Relaxed crystal structures

CuCd2InSe4 (Cm), relaxed in r2SCAN+rVV10:
{"group": "Cm", "cell": {"a": 15.598, "b": 4.194, "c": 7.246, "beta": 117.7}, "sites": [["Cu", "2a", 0, 0, 0], ["Cd", "2a", 0.2462, 0, 0.8856], ["Cd", "2a", 0.7439, 0, 0.4133], ["In", "2a", 0.4993, 0, 0.4722], ["Se", "2a", 0.0536, 0, 0.727], ["Se", "2a", 0.3108, 0, 0.2961], ["Se", "2a", 0.5544, 0, 0.1859], ["Se", "2a", 0.8244, 0, 0.8156]]}

Ti2CuSb3 (P-4m2), relaxed in r2SCAN+rVV10:
{"group": "P-4m2", "cell": {"a": 3.767, "c": 8.252}, "sites": [["Ti", "2g", 0, 0.5, 0.2628], ["Cu", "1a", 0, 0, 0], ["Sb", "1b", 0.5, 0.5, 0], ["Sb", "2g", 0, 0.5, 0.6245]]}

Ti2CuSb3 (P-4m2), relaxed in PBEsol:
{"group": "P-4m2", "cell": {"a": 3.749, "c": 8.167}, "sites": [["Ti", "2g", 0, 0.5, 0.2625], ["Cu", "1a", 0, 0, 0], ["Sb", "1b", 0.5, 0.5, 0], ["Sb", "2g", 0, 0.5, 0.6248]]}

CuIn3As2Se2 (P-4m2), relaxed in r2SCAN+rVV10:
{"group": "P-4m2", "cell": {"a": 4.224, "c": 11.731}, "sites": [["Cu", "1a", 0, 0, 0], ["In", "1d", 0, 0, 0.5], ["In", "2f", 0.5, 0.5, 0.2365], ["As", "2g", 0, 0.5, 0.3678], ["Se", "2g", 0, 0.5, 0.8974]]}

Cu2HgSnS4 (I-42m), relaxed in r2SCAN+rVV10:
{"group": "I-42m", "cell": {"a": 5.561, "c": 10.878}, "sites": [["Cu", "4d", 0, 0.5, 0.25], ["Hg", "2a", 0, 0, 0], ["Sn", "2b", 0, 0, 0.5], ["S", "8i", 0.2403, 0.2403, 0.3585]]}

CuGe2As3 (Cc), relaxed in r2SCAN+rVV10:
{"group": "Cc", "cell": {"a": 6.816, "b": 11.844, "c": 6.832, "beta": 109.19}, "sites": [["Cu", "4a", 0, 0.0838, 0], ["Ge", "4a", -0.0001, 0.2486, 0.5087], ["Ge", "4a", 0.0206, 0.418, 0.0102], ["As", "4a", 0.365, 0.0818, 0.1278], ["As", "4a", 0.3845, 0.2538, 0.6244], ["As", "4a", 0.3944, 0.4226, 0.1393]]}

Cu2CdSnS4 (I-42m), relaxed in r2SCAN+rVV10:
{"group": "I-42m", "cell": {"a": 5.559, "c": 10.825}, "sites": [["Cu", "4d", 0, 0.5, 0.25], ["Cd", "2a", 0, 0, 0], ["Sn", "2b", 0, 0, 0.5], ["S", "8i", 0.2419, 0.2419, 0.3599]]}
